Relaxed structures from a DFT study of these cases:
- an O vacancy with added 2 F near the interface of amorphous HfO2 on amorphous In2O3
- an O vacancy near the interface of amorphous HfO2 on amorphous In2O3

They can include metastable forms and reference structures, such as a clean host or a free molecule. Learned potentials proposed many of the starting structures, and made any amorphous part.

A periodic cell (F2Hf40In52O157), relaxed in r2SCAN:
251
Lattice="11 0 0 0 11 0 0 0 26.2338" pbc="T T T"
O 10.882 9.482 0.012
Hf 7.711 8.14 0.208
O 5.845 9.47 0.241
Hf 5.54 5.496 0.319
O 9.519 7.144 0.265
O 10.983 4.573 0.404
O 3.866 6.478 0.541
In 9.839 0.228 0.631
O 1.066 0.825 0.569
In 1.79 5.704 0.599
O 7.73 0.865 0.744
O 2.711 3.683 0.994
O 2.799 9.669 1.124
In 5.724 0.345 1.382
In 0.756 2.909 1.412
In 4.342 8.306 1.454
O 3.773 1.272 1.591
O 6.478 7.209 1.654
O 8.659 9.332 1.664
O 9.9 1.985 1.883
In 10.702 8.324 1.907
In 7.92 2.857 2.038
O 5.559 4.617 2.097
O 1.486 7.25 2.101
In 2.12 0.145 2.458
O 6.086 2.018 2.638
In 4.176 3.068 2.698
O 0.991 4.753 2.897
O 8.221 4.702 3.071
O 0.184 10.187 3.065
O 5.602 10.135 3.184
O 1.36 1.951 3.284
In 7.472 9.158 3.327
O 4.246 7.48 3.424
In 6.454 5.942 3.463
In 10.132 5.342 3.618
In 2.341 6.432 3.804
O 9.997 7.461 3.752
In 10.279 1.418 3.91
O 8.238 1.968 4.076
O 3.476 4.509 4.169
O 7.136 7.57 4.517
O 2.655 10.55 4.511
In 6.314 0.932 4.563
O 4.323 1.995 4.649
In 1.555 3.594 4.663
O 10.408 3.414 4.762
In 4.21 9.035 4.87
O 7.875 10.416 4.922
In 0.769 9.574 5.034
O 2.215 8.033 5.297
O 6.377 5.009 5.422
In 8.26 3.585 5.459
O 1.25 5.575 5.574
O 10.706 0.46 5.692
O 9.201 5.483 5.666
In 8.921 7.511 5.682
In 4.759 3.716 5.817
O 5.084 10.672 6.117
In 3.2 0.856 6.158
O 6.676 2.381 6.2
O 1.823 2.533 6.433
O 10.338 8.886 6.473
In 8.976 10.559 6.645
O 4.589 7.922 6.675
In 10.728 4.921 7.001
In 2.587 6.723 7.015
O 4.132 5.204 7.227
In 5.972 6.328 7.168
O 7.535 7.863 7.218
O 9.629 3.086 7.429
In 0.321 1.569 7.537
O 4.208 2.377 7.476
O 1.879 10.88 7.637
In 6.008 1.383 7.876
In 5.726 9.333 7.881
O 7.398 10.761 8.041
O 1.521 4.998 8.156
O 10.023 6.442 8.285
O 10.097 0.092 8.397
In 2.924 3.584 8.579
O 7.241 5.132 8.618
O 1.663 7.695 8.599
In 0.347 9.281 8.582
O 4.712 0.009 8.915
In 8.216 7.147 9.13
O 5.906 7.641 9.16
In 8.677 3.465 9.319
O 1.449 2.151 9.352
O 6.672 2.356 9.6
In 2.657 0.3 9.654
In 0.628 6.068 9.699
O 9.539 8.822 9.697
In 8.611 10.788 9.988
In 6.006 4.35 10.139
O 4.029 4.371 10.134
O 10.353 4.394 10.052
O 1.237 10.002 10.466
O 9.311 1.796 10.646
O 6.736 9.992 10.764
In 5.475 0.668 10.892
In 0.305 2.864 11.078
In 5.536 8.165 11.143
F 3.973 9.831 11.103
O 3.594 1.494 11.158
O 7.896 7.259 11.239
O 3.573 7.25 11.311
O 7.713 4.245 11.351
O 1.615 4.638 11.515
O 0.506 7.143 11.456
F 5.73 5.883 11.775
In 9.715 8.256 11.802
In 2.098 8.613 11.776
In 3.55 5.325 12
O 9.034 10.265 12.067
In 8.225 2.53 12.424
O 6.673 1.123 12.494
O 0.947 1.585 12.724
In 7.787 5.819 12.783
O 10.187 3.684 12.891
In 0.245 5.488 12.945
In 3.028 2.248 13.031
O 4.483 3.709 13.078
O 5.827 8.652 13.18
In 7.218 10.218 13.246
O 0.197 9.038 13.316
In 10.526 10.995 13.276
O 9.555 6.787 13.414
O 3.072 8.961 13.595
O 9.265 1.542 14.004
O 7.205 3.467 14.167
O 1.618 3.905 14.202
O 3.998 6.043 14.169
O 3.664 0.974 14.545
O 6.723 6.008 14.537
Hf 0.114 2.645 14.597
Hf 4.52 8.056 14.712
O 8.711 9.238 14.7
Hf 5.406 4.303 14.806
O 0.795 6.411 14.754
In 2.242 10.398 14.809
O 6.904 0.344 15.148
O 0.512 0.539 15.121
Hf 10.462 8.03 15.116
Hf 2.439 5.496 15.536
Hf 7.944 2.195 15.618
O 9.682 3.627 15.655
O 1.206 8.818 15.744
O 6.165 8.405 15.845
O 3.599 3.833 15.918
O 3.862 9.747 16.077
Hf 4.924 0.602 16.178
O 5.905 2.596 16.252
O 9.243 6.52 16.259
O 3.35 7.167 16.338
Hf 7.17 6.834 16.427
Hf 8.088 10.064 16.487
O 9.146 0.826 16.588
O 0.894 2.442 16.596
O 5.72 5.352 16.682
O 10.06 9.385 16.904
Hf 9.4 4.734 17.292
Hf 0.098 0.749 17.389
O 1.753 5.047 17.377
Hf 2.287 8.514 17.397
O 8.042 3.224 17.479
O 6.245 10.706 17.469
O 3.665 1.164 17.609
Hf 2.574 3.108 17.647
O 7.845 8.358 17.754
O 1.533 10.406 17.883
Hf 6.246 3.985 17.996
O 0.672 7.481 18.145
O 7.652 5.615 18.237
O 4.404 3.443 18.55
O 10.616 4.444 18.79
Hf 9.925 8.611 18.804
O 8.48 10.37 18.817
O 1.508 1.666 18.946
O 10.095 1.537 19.036
Hf 6.571 9.666 19.118
O 3.186 9.032 19.213
Hf 2.932 0.145 19.372
Hf 1.215 5.818 19.379
O 5.845 7.829 19.383
O 2.135 3.882 19.64
O 3.158 6.257 19.579
O 9.078 7.167 19.894
O 4.973 10.723 19.899
Hf 0.247 2.914 20.131
O 6.146 4.455 20.077
Hf 7.157 6.388 20.209
O 10.507 9.876 20.246
Hf 8.948 0.582 20.423
Hf 4.097 3.66 20.523
Hf 4.039 7.653 20.526
O 7.213 1.78 20.59
O 0.53 7.397 20.67
O 3.673 1.694 20.78
O 7.187 10.222 21.055
O 0.294 4.894 21.189
O 1.939 10.734 21.207
O 9.589 2.47 21.337
O 8.436 5.118 21.293
Hf 5.63 0.762 21.533
O 5.496 6.627 21.52
Hf 0.859 9.081 21.735
Hf 7.458 3.469 21.828
Hf 9.909 6.515 21.84
O 1.097 2.45 21.993
O 3.204 4.707 21.984
O 7.813 7.58 21.981
O 5.381 2.837 22.145
O 2.799 8.039 22.061
O 9.334 0.102 22.368
O 10.023 8.507 22.641
O 4.265 10.908 22.725
Hf 2.479 1.045 22.822
Hf 8.052 9.54 22.877
Hf 1.325 4.428 23.027
O 6.476 4.755 23.209
O 0.636 6.431 23.233
Hf 10.239 1.764 23.282
Hf 6.523 6.774 23.384
O 6.793 0.298 23.513
O 8.219 2.747 23.506
Hf 4.451 4.382 23.617
O 6.171 8.806 23.636
O 0.821 0.574 23.817
O 3 2.805 23.816
O 1.167 9.014 23.825
O 9.184 6.269 23.891
O 10.757 3.634 24.005
O 4.592 6.412 23.997
Hf 2.642 7.291 24.024
O 2.511 5.213 24.506
Hf 5.041 10.284 24.533
Hf 10.479 7.855 24.688
O 8.588 8.999 24.797
O 3.147 0.412 24.867
O 3.537 8.899 24.915
O 9.369 1.093 25.016
Hf 7.444 1.749 25.1
In 9.399 4.734 25.32
O 6.899 6.539 25.436
O 4.976 3.876 25.517
O 5.491 1.121 25.575
O 1.286 7.361 25.616
Hf 1.795 10.068 25.566
In 3.54 2.232 25.877
O 7.853 3.57 26.18

A periodic cell (F2Hf40In52O157, charge +1, net moment 1 μB), relaxed in r2SCAN:
251
Lattice="11 0 0 0 11 0 0 0 26.2338" pbc="T T T"
O 10.891 9.497 0.004
Hf 7.729 8.153 0.192
O 5.857 9.477 0.249
Hf 5.608 5.47 0.315
O 9.536 7.154 0.256
O 0.001 4.585 0.409
In 1.831 5.696 0.525
O 3.921 6.445 0.531
In 9.846 0.244 0.634
O 1.071 0.83 0.584
O 7.734 0.897 0.75
O 2.722 3.682 1
O 2.805 9.661 1.129
In 5.729 0.35 1.385
In 0.763 2.917 1.422
In 4.349 8.291 1.404
O 3.778 1.272 1.596
O 6.525 7.199 1.644
O 8.679 9.354 1.647
O 9.909 1.999 1.907
In 10.728 8.312 1.877
In 7.923 2.861 2.044
O 5.599 4.601 2.101
O 1.501 7.204 2.07
In 2.125 0.139 2.462
O 6.096 2.013 2.658
In 4.195 3.065 2.693
O 0.986 4.719 2.925
O 0.211 10.149 3.062
O 8.21 4.677 3.191
O 5.614 10.148 3.203
O 1.353 1.934 3.305
In 7.487 9.174 3.297
O 4.292 7.455 3.394
In 6.386 5.987 3.466
In 10.152 5.346 3.642
O 9.991 7.454 3.727
In 2.371 6.407 3.764
In 10.286 1.429 3.941
O 8.251 1.953 4.084
O 3.498 4.512 4.159
O 7.103 7.608 4.512
O 2.67 10.536 4.523
In 6.329 0.926 4.571
O 4.318 1.997 4.655
In 1.586 3.573 4.663
O 10.418 3.426 4.843
In 4.244 9.03 4.839
O 7.9 10.394 4.926
In 0.78 9.539 5.023
O 2.244 8.007 5.251
In 8.212 3.656 5.364
O 6.361 5.045 5.423
O 1.276 5.559 5.578
In 8.891 7.531 5.624
O 10.729 0.428 5.702
O 9.228 5.513 5.74
In 4.769 3.713 5.819
O 5.105 10.681 6.122
In 3.207 0.847 6.158
O 6.682 2.418 6.19
O 1.829 2.531 6.451
O 10.354 8.834 6.485
In 9 10.53 6.646
O 4.605 7.927 6.66
In 10.779 4.82 6.966
In 2.601 6.708 6.97
O 4.132 5.199 7.228
In 5.971 6.328 7.181
O 7.581 7.814 7.242
O 4.22 2.367 7.477
O 9.683 3.056 7.512
In 0.327 1.554 7.552
O 1.892 10.885 7.665
In 6.027 1.382 7.857
In 5.722 9.343 7.877
O 7.412 10.757 8.03
O 1.521 4.966 8.171
O 10.105 0.07 8.409
O 10.002 6.162 8.519
O 1.618 7.661 8.533
In 2.942 3.566 8.576
O 7.207 5.137 8.647
In 0.379 9.304 8.598
O 4.725 0.011 8.913
In 8.163 7.141 9.186
O 5.895 7.659 9.163
In 8.642 3.487 9.309
O 1.433 2.17 9.373
O 6.667 2.356 9.595
In 2.676 0.311 9.67
O 9.552 8.772 9.669
In 0.834 6.064 9.78
In 8.623 10.778 9.974
O 4 4.406 10.138
O 10.258 4.561 10.101
In 5.973 4.335 10.169
O 1.258 10.003 10.466
O 9.338 1.854 10.624
O 6.752 9.995 10.755
In 5.5 0.677 10.878
O 3.625 1.528 11.132
In 0.295 2.885 11.068
In 5.51 8.183 11.149
F 3.979 9.859 11.124
O 3.526 7.265 11.283
O 7.877 7.291 11.272
O 7.69 4.262 11.356
O 1.593 4.679 11.461
O 0.522 7.171 11.48
F 5.712 5.916 11.768
In 9.721 8.264 11.799
In 2.087 8.649 11.837
In 3.546 5.353 12.026
O 9.065 10.289 12.032
In 8.229 2.553 12.418
O 6.696 1.133 12.48
O 0.967 1.612 12.717
O 10.196 3.707 12.828
In 7.775 5.836 12.798
In 3.053 2.246 13.016
In 0.238 5.517 12.962
O 4.485 3.73 13.069
O 5.831 8.675 13.174
In 7.237 10.229 13.235
In 10.525 0.007 13.294
O 0.218 9.06 13.307
O 9.55 6.807 13.414
O 3.099 8.993 13.617
O 9.286 1.579 13.99
O 7.215 3.502 14.157
O 1.611 3.962 14.167
O 3.994 6.073 14.158
O 3.684 0.997 14.541
O 6.703 6.043 14.542
Hf 0.136 2.667 14.588
Hf 4.546 8.086 14.728
O 8.747 9.306 14.666
Hf 5.408 4.326 14.812
O 0.797 6.447 14.759
In 2.264 10.431 14.833
O 6.918 0.375 15.138
O 0.527 0.567 15.117
Hf 10.472 8.065 15.123
Hf 2.444 5.531 15.537
Hf 7.957 2.221 15.607
O 9.701 3.665 15.621
O 1.221 8.847 15.741
O 6.211 8.453 15.83
O 3.597 3.861 15.901
O 3.89 9.772 16.085
Hf 4.944 0.63 16.181
O 5.917 2.626 16.243
O 9.24 6.549 16.245
O 3.367 7.195 16.338
Hf 7.178 6.86 16.44
Hf 8.095 10.09 16.478
O 9.161 0.853 16.576
O 0.906 2.476 16.577
O 5.727 5.374 16.686
O 10.06 9.391 16.886
Hf 9.418 4.759 17.275
Hf 0.109 0.787 17.39
O 1.759 5.075 17.372
Hf 2.292 8.537 17.401
O 8.062 3.252 17.456
O 6.266 10.743 17.468
O 3.674 1.195 17.602
Hf 2.585 3.138 17.646
O 7.854 8.384 17.755
O 1.539 10.434 17.871
Hf 6.264 4.006 17.997
O 0.676 7.505 18.135
O 7.671 5.635 18.232
O 4.413 3.478 18.54
O 10.624 4.47 18.781
Hf 9.931 8.638 18.802
O 8.496 10.397 18.808
O 1.513 1.699 18.932
O 10.101 1.569 19.033
Hf 6.585 9.694 19.116
O 3.191 9.065 19.206
Hf 2.942 0.175 19.366
Hf 1.221 5.844 19.375
O 5.856 7.856 19.368
O 2.144 3.909 19.637
O 3.163 6.289 19.564
O 9.087 7.197 19.892
O 4.982 10.747 19.894
Hf 0.253 2.943 20.131
O 6.159 4.477 20.072
Hf 7.169 6.413 20.203
O 10.517 9.906 20.24
Hf 8.957 0.609 20.423
Hf 4.107 3.69 20.516
Hf 4.05 7.682 20.509
O 7.222 1.808 20.588
O 0.538 7.423 20.659
O 3.688 1.723 20.766
O 7.199 10.25 21.051
O 0.3 4.918 21.185
O 1.947 10.768 21.199
O 9.596 2.497 21.339
O 8.444 5.144 21.289
Hf 5.635 0.792 21.524
O 5.503 6.651 21.5
Hf 0.869 9.11 21.722
Hf 7.47 3.495 21.829
Hf 9.92 6.539 21.835
O 1.105 2.476 21.989
O 3.211 4.729 21.983
O 7.82 7.604 21.98
O 2.812 8.075 22.043
O 5.388 2.865 22.142
O 9.342 0.128 22.369
O 10.035 8.532 22.633
O 4.275 10.939 22.725
Hf 2.48 1.067 22.822
Hf 8.064 9.564 22.874
Hf 1.334 4.449 23.021
O 6.482 4.782 23.205
O 0.665 6.461 23.218
Hf 10.244 1.79 23.286
Hf 6.512 6.803 23.367
O 6.805 0.327 23.521
O 8.225 2.783 23.518
Hf 4.461 4.398 23.611
O 6.181 8.834 23.633
O 0.824 0.604 23.82
O 3.007 2.824 23.815
O 1.184 9.046 23.81
O 9.221 6.288 23.887
O 10.77 3.659 24.006
O 4.585 6.435 23.961
Hf 2.653 7.318 23.997
O 2.514 5.234 24.515
Hf 5.05 10.309 24.527
Hf 10.496 7.878 24.673
O 8.606 9.02 24.789
O 3.149 0.423 24.869
O 3.555 8.91 24.917
O 9.372 1.128 25.027
Hf 7.446 1.774 25.101
In 9.416 4.758 25.323
O 6.91 6.561 25.414
O 4.991 3.877 25.508
O 5.496 1.132 25.583
O 1.31 7.399 25.604
Hf 1.806 10.072 25.568
In 3.545 2.24 25.875
O 7.842 3.624 26.204

A periodic cell (F2Hf40In52O157), relaxed in r2SCAN:
251
Lattice="11 0 0 0 11 0 0 0 26.2338" pbc="T T T"
O 10.914 9.49 0.023
O 9.543 7.144 0.23
Hf 7.733 8.207 0.199
O 5.908 9.495 0.187
Hf 5.487 5.529 0.277
O 0.045 4.601 0.402
In 9.877 0.248 0.596
O 1.112 0.824 0.565
O 3.878 6.567 0.634
O 7.769 0.881 0.728
In 1.807 5.773 0.68
O 2.758 3.719 0.995
O 2.867 9.664 1.135
In 5.768 0.361 1.353
In 0.807 2.928 1.408
O 3.812 1.291 1.58
In 4.456 8.378 1.607
O 8.697 9.33 1.677
O 6.545 7.35 1.771
O 9.947 1.997 1.853
In 7.969 2.871 2.018
O 5.602 4.65 2.048
In 10.694 8.35 1.952
O 1.476 7.29 2.195
In 2.171 0.142 2.46
O 6.127 2.031 2.621
In 4.214 3.103 2.68
O 1.044 4.767 2.907
O 8.315 4.758 2.92
O 5.601 10.043 3.059
O 0.23 10.186 3.093
O 1.402 1.948 3.271
In 7.451 9.019 3.315
In 6.573 5.895 3.432
O 4.276 7.49 3.543
In 10.176 5.314 3.65
O 9.943 7.43 3.767
In 10.318 1.395 3.867
In 2.389 6.443 3.87
O 8.284 1.994 4.058
O 3.521 4.524 4.182
In 6.351 0.917 4.5
O 2.696 10.508 4.492
O 4.325 2.013 4.595
O 10.465 3.386 4.746
In 1.611 3.584 4.662
O 7.128 7.497 4.655
O 7.925 10.403 4.781
In 4.271 9.017 5.01
In 0.845 9.575 5.073
O 6.456 4.868 5.328
O 2.29 8.02 5.423
In 8.342 3.484 5.564
O 1.288 5.548 5.622
O 10.73 0.442 5.656
O 9.249 5.411 5.723
In 8.98 7.443 5.738
In 4.806 3.64 5.829
O 5.117 10.757 5.982
In 3.221 0.85 6.099
O 6.712 2.29 6.205
O 1.858 2.505 6.429
O 10.366 8.859 6.458
In 9.002 10.531 6.532
O 4.723 7.923 6.838
In 6.097 6.235 6.957
In 10.802 4.824 7.07
In 2.659 6.665 7.092
O 4.253 5.17 7.207
O 9.65 2.978 7.397
O 7.59 7.68 7.366
In 0.343 1.501 7.51
O 4.272 2.291 7.501
O 1.85 10.816 7.534
In 6.01 1.099 7.743
O 7.412 10.486 7.852
O 1.654 4.938 8.193
O 10.245 6.51 8.212
In 5.894 9.03 8.251
O 10.073 0.033 8.356
O 7.395 4.912 8.41
In 3.014 3.476 8.648
In 0.284 9.15 8.575
O 1.761 7.679 8.679
O 4.641 10.792 8.793
In 8.427 6.892 9.147
O 1.461 2.095 9.329
In 8.583 3.237 9.295
O 5.899 7.055 9.385
In 2.615 0.192 9.529
O 7.035 1.612 9.538
In 0.738 6.002 9.732
O 9.495 8.763 9.71
O 10.311 4.33 9.813
In 8.524 10.756 9.865
In 6.046 4.965 10.004
O 4.18 4.243 10.178
O 6.618 9.593 10.316
O 1.201 9.97 10.441
In 5.471 0.381 10.723
O 9.434 1.676 10.781
O 3.636 1.342 11.008
In 0.238 2.915 11.007
O 7.557 3.999 11.142
F 3.966 9.668 11.056
O 8.142 6.804 11.22
In 5.469 7.973 11.255
O 1.583 4.63 11.424
O 0.482 7.135 11.448
O 3.505 7.131 11.39
In 9.649 8.203 11.806
In 2.053 8.588 11.77
In 3.55 5.191 11.995
F 5.768 5.817 12.011
O 8.849 10.184 12.042
In 7.961 2.286 12.269
O 6.512 0.801 12.425
O 0.937 1.742 12.675
O 9.987 3.956 12.831
In 3.104 2.045 12.861
In 8.137 5.371 12.854
In 0.325 5.557 12.972
In 10.477 0.096 13.057
O 4.35 3.639 13.144
O 5.791 8.627 13.191
O 0.152 9.146 13.258
O 9.604 6.86 13.499
In 7.214 10.1 13.451
O 3.025 9 13.571
O 9.225 1.616 13.878
O 7.134 3.406 13.964
O 1.468 4.071 14.231
O 4.066 6.048 14.228
O 3.636 0.952 14.513
Hf 0.07 2.703 14.568
O 6.98 5.872 14.567
O 0.909 6.583 14.698
Hf 4.432 8.093 14.749
Hf 5.394 4.355 14.775
O 8.677 9.223 14.834
In 2.158 10.424 14.787
O 0.448 0.593 14.997
Hf 10.465 8.052 15.081
O 6.91 0.409 15.162
Hf 7.928 2.288 15.549
O 9.62 3.704 15.596
Hf 2.433 5.532 15.55
O 6.098 8.37 15.814
O 1.156 8.892 15.778
O 3.563 3.861 15.911
O 3.826 9.794 16.06
Hf 4.89 0.635 16.16
O 5.898 2.687 16.169
O 9.352 6.602 16.313
O 3.304 7.226 16.349
Hf 7.213 6.877 16.362
O 9.136 0.976 16.54
O 0.863 2.465 16.536
O 5.694 5.436 16.637
Hf 8.118 10.201 16.567
O 10.119 9.672 17.027
Hf 9.397 4.782 17.286
Hf 0.07 0.754 17.373
O 8.003 3.293 17.432
O 1.708 5.09 17.37
Hf 2.264 8.576 17.422
O 6.201 10.718 17.442
O 3.672 1.228 17.588
Hf 2.547 3.143 17.624
O 7.889 8.429 17.718
O 1.591 10.479 17.865
Hf 6.217 4.071 17.954
O 7.649 5.68 18.192
O 0.655 7.549 18.173
O 4.382 3.507 18.52
O 10.596 4.473 18.792
Hf 9.918 8.657 18.804
O 8.405 10.47 18.814
O 1.502 1.713 18.917
O 10.099 1.551 19.023
Hf 6.534 9.71 19.121
O 3.197 9.069 19.228
Hf 2.931 0.193 19.375
Hf 1.199 5.857 19.392
O 5.848 7.862 19.383
O 2.122 3.925 19.627
O 3.146 6.293 19.578
O 9.08 7.194 19.887
O 4.97 10.792 19.884
O 6.138 4.511 20.041
Hf 0.247 2.946 20.12
Hf 7.159 6.428 20.204
O 10.478 9.905 20.246
Hf 8.931 0.632 20.422
Hf 4.088 3.704 20.5
Hf 4.042 7.672 20.539
O 7.205 1.82 20.584
O 0.537 7.43 20.698
O 3.659 1.743 20.773
O 7.168 10.249 21.056
O 0.294 4.935 21.188
O 1.931 10.769 21.19
O 9.587 2.511 21.314
O 8.43 5.154 21.285
Hf 5.629 0.803 21.538
O 5.508 6.664 21.543
Hf 0.86 9.119 21.749
Hf 7.457 3.504 21.818
Hf 9.898 6.554 21.847
O 1.095 2.494 21.986
O 3.204 4.744 21.972
O 7.825 7.615 21.97
O 5.377 2.883 22.124
O 2.803 8.055 22.07
O 9.328 0.141 22.357
O 10.03 8.547 22.648
O 4.263 10.932 22.711
Hf 2.478 1.075 22.821
Hf 8.056 9.575 22.87
Hf 1.316 4.463 23.033
O 6.489 4.774 23.215
Hf 10.243 1.805 23.265
O 0.597 6.45 23.275
Hf 6.584 6.783 23.41
O 6.79 0.319 23.492
O 8.212 2.744 23.47
Hf 4.453 4.41 23.598
O 6.199 8.815 23.636
O 0.814 0.601 23.78
O 3.005 2.828 23.814
O 1.187 9.034 23.832
O 9.119 6.313 23.879
O 10.741 3.678 24.002
Hf 2.669 7.314 24.037
O 4.641 6.422 24.063
O 2.534 5.246 24.483
Hf 5.064 10.301 24.522
Hf 10.5 7.89 24.694
O 8.62 9.052 24.798
O 3.152 0.422 24.862
O 3.571 8.918 24.893
O 9.388 1.12 24.996
Hf 7.468 1.784 25.092
In 9.429 4.82 25.364
O 4.976 3.896 25.501
O 6.899 6.579 25.498
O 5.511 1.149 25.558
O 1.332 7.403 25.636
Hf 1.847 10.049 25.603
In 3.554 2.24 25.873
O 7.902 3.579 26.151

A periodic cell (F2Hf40In52O157), relaxed in r2SCAN:
251
Lattice="11 0 0 0 11 0 0 0 26.2338" pbc="T T T"
Hf 7.715 8.148 0.22
O 5.847 9.484 0.233
Hf 5.57 5.511 0.339
O 9.532 7.161 0.264
O 0.005 4.577 0.379
O 3.884 6.482 0.52
O 1.054 0.857 0.568
In 1.81 5.708 0.579
In 9.845 0.245 0.667
O 7.74 0.862 0.741
O 2.712 3.696 0.998
O 2.802 9.702 1.109
In 5.73 0.357 1.383
In 0.744 2.929 1.423
In 4.329 8.315 1.439
O 3.777 1.295 1.596
O 6.459 7.216 1.633
O 8.665 9.334 1.67
O 9.87 2.016 1.929
In 10.72 8.32 1.897
In 7.909 2.944 2.059
O 5.584 4.624 2.114
O 1.522 7.258 2.067
In 2.107 0.173 2.454
O 6.105 2.028 2.632
In 4.189 3.09 2.697
O 0.969 4.772 2.904
O 8.261 4.864 2.872
O 0.194 10.185 3.006
O 5.603 10.171 3.195
O 1.331 1.973 3.289
In 7.482 9.228 3.341
O 4.245 7.507 3.413
In 6.487 5.97 3.477
In 10.113 5.372 3.627
In 2.338 6.458 3.795
O 10.111 7.51 3.811
In 10.233 1.538 3.972
O 8.206 2.175 4.149
O 3.486 4.527 4.155
O 7.207 7.607 4.485
O 2.633 10.577 4.507
In 6.314 1 4.575
O 4.326 2.015 4.658
In 1.578 3.621 4.652
O 10.442 3.486 4.869
In 4.193 9.052 4.864
O 7.907 10.547 4.882
In 0.726 9.573 4.971
O 2.207 8.071 5.278
O 6.368 5.016 5.432
O 9.18 5.515 5.631
O 1.3 5.605 5.586
O 10.685 0.5 5.688
In 8.219 3.636 5.684
In 8.947 7.536 5.719
In 4.743 3.726 5.836
O 5.067 10.673 6.126
In 3.167 0.873 6.153
O 6.625 2.385 6.277
O 1.81 2.544 6.407
O 10.348 8.95 6.474
O 4.591 7.877 6.647
In 8.964 10.589 6.651
In 10.744 4.92 6.943
In 2.586 6.766 6.998
O 4.076 5.19 7.23
O 7.533 7.966 7.196
In 5.944 6.268 7.31
In 0.305 1.641 7.541
O 4.154 2.361 7.527
O 9.593 3.149 7.519
O 1.864 10.944 7.671
In 5.758 9.302 7.809
In 5.946 1.364 7.925
O 10.065 6.524 8.149
O 7.393 10.785 8.059
O 1.482 4.998 8.194
O 10.101 0.143 8.394
O 7.398 5.206 8.45
In 3.001 3.708 8.637
O 1.68 7.751 8.59
In 0.386 9.361 8.559
O 4.69 10.92 8.943
In 8.245 7.14 9.064
O 5.922 7.648 9.124
O 1.474 2.237 9.371
In 8.488 3.655 9.389
In 0.557 6.162 9.63
In 2.672 0.417 9.652
O 6.656 2.215 9.68
O 9.576 8.841 9.684
In 8.639 10.835 9.965
O 4.169 4.534 10.122
O 10.213 4.579 10.193
O 1.254 10.106 10.471
O 9.334 1.872 10.62
O 6.827 9.877 10.803
In 5.479 0.413 10.9
In 0.266 2.956 11.016
In 5.584 3.423 11.038
O 3.827 1.743 11.098
In 5.675 8.044 11.144
O 7.924 7.227 11.196
O 3.623 7.393 11.245
F 3.879 10.038 11.284
O 7.543 4.143 11.418
O 0.544 7.184 11.427
O 1.659 4.644 11.533
In 9.714 8.276 11.772
In 2.101 8.683 11.757
In 3.544 5.487 11.934
F 5.731 5.951 11.932
O 9.067 10.317 12.053
O 6.668 1.157 12.432
In 8.329 2.494 12.441
O 0.981 1.628 12.648
In 7.798 5.793 12.742
O 10.208 3.702 12.91
In 0.243 5.523 12.884
In 3.01 2.326 13.035
O 4.588 3.73 12.961
In 10.621 0.026 13.191
O 5.841 8.691 13.178
O 0.199 9.045 13.292
In 7.264 10.235 13.256
O 9.558 6.798 13.376
O 3.057 8.932 13.606
O 9.316 1.522 14.013
O 4.016 6.033 14.132
O 7.215 3.443 14.166
O 1.688 3.859 14.181
O 3.701 1.004 14.497
O 6.784 5.998 14.543
Hf 0.142 2.651 14.594
O 0.812 6.394 14.713
Hf 4.542 8.066 14.694
O 8.719 9.218 14.707
Hf 5.457 4.334 14.818
In 2.282 10.412 14.803
O 6.94 0.36 15.128
O 0.56 0.556 15.074
Hf 10.482 8.037 15.096
Hf 2.459 5.499 15.509
Hf 7.975 2.208 15.629
O 9.707 3.631 15.65
O 1.224 8.823 15.727
O 6.169 8.397 15.849
O 3.648 3.845 15.876
O 3.898 9.766 16.049
Hf 4.952 0.62 16.158
O 9.284 6.535 16.25
O 5.941 2.606 16.261
O 3.364 7.171 16.308
Hf 7.205 6.85 16.422
Hf 8.124 10.078 16.484
O 9.18 0.84 16.585
O 0.918 2.443 16.584
O 5.753 5.357 16.672
O 10.096 9.415 16.903
Hf 9.428 4.749 17.285
O 1.783 5.047 17.349
Hf 0.123 0.752 17.389
Hf 2.303 8.514 17.383
O 6.272 10.723 17.449
O 8.074 3.234 17.484
O 3.69 1.178 17.584
Hf 2.6 3.114 17.639
O 7.881 8.374 17.738
O 1.569 10.414 17.861
Hf 6.277 3.994 18.001
O 0.694 7.484 18.127
O 7.679 5.629 18.228
O 4.426 3.462 18.536
O 10.645 4.454 18.774
Hf 9.95 8.623 18.802
O 8.499 10.385 18.81
O 1.538 1.677 18.93
O 10.127 1.54 19.032
Hf 6.591 9.683 19.107
O 3.217 9.044 19.187
Hf 2.959 0.153 19.364
Hf 1.236 5.828 19.372
O 5.872 7.844 19.368
O 2.159 3.893 19.623
O 3.174 6.279 19.557
O 9.088 7.191 19.892
O 4.997 10.737 19.891
Hf 0.272 2.923 20.127
O 6.167 4.466 20.07
Hf 7.175 6.402 20.212
O 10.529 9.894 20.237
Hf 8.968 0.595 20.424
Hf 4.122 3.668 20.517
Hf 4.058 7.669 20.512
O 7.233 1.794 20.586
O 0.539 7.415 20.647
O 3.697 1.705 20.765
O 7.208 10.233 21.046
O 0.317 4.906 21.17
O 1.96 10.745 21.192
O 9.613 2.478 21.331
O 8.46 5.126 21.284
Hf 5.653 0.773 21.535
O 5.51 6.642 21.501
Hf 0.876 9.094 21.727
Hf 7.478 3.481 21.831
Hf 9.927 6.527 21.837
O 1.123 2.463 21.979
O 3.224 4.715 21.97
O 7.825 7.584 21.984
O 2.812 8.059 22.041
O 5.401 2.847 22.139
O 9.347 0.113 22.368
O 10.035 8.521 22.632
O 4.277 10.927 22.72
Hf 2.497 1.062 22.817
Hf 8.061 9.552 22.877
Hf 1.343 4.441 23.016
O 6.488 4.775 23.196
O 0.666 6.449 23.201
Hf 10.251 1.774 23.289
Hf 6.521 6.796 23.384
O 6.804 0.31 23.507
O 8.233 2.75 23.504
Hf 4.464 4.399 23.617
O 6.169 8.826 23.615
O 0.838 0.587 23.81
O 3.015 2.821 23.809
O 1.178 9.031 23.814
O 9.221 6.279 23.889
O 10.769 3.652 23.985
O 4.591 6.436 23.964
Hf 2.646 7.309 24.011
O 2.525 5.227 24.495
Hf 5.049 10.301 24.535
Hf 10.486 7.876 24.686
O 8.582 8.999 24.79
O 3.157 0.435 24.865
O 3.539 8.918 24.906
O 9.393 1.112 25.03
Hf 7.462 1.758 25.114
In 9.409 4.747 25.321
O 6.912 6.548 25.424
O 4.984 3.901 25.518
O 5.501 1.139 25.574
O 1.29 7.366 25.599
Hf 1.796 10.095 25.557
In 3.55 2.254 25.88
O 7.856 3.581 26.168
O 10.886 9.502 26.23
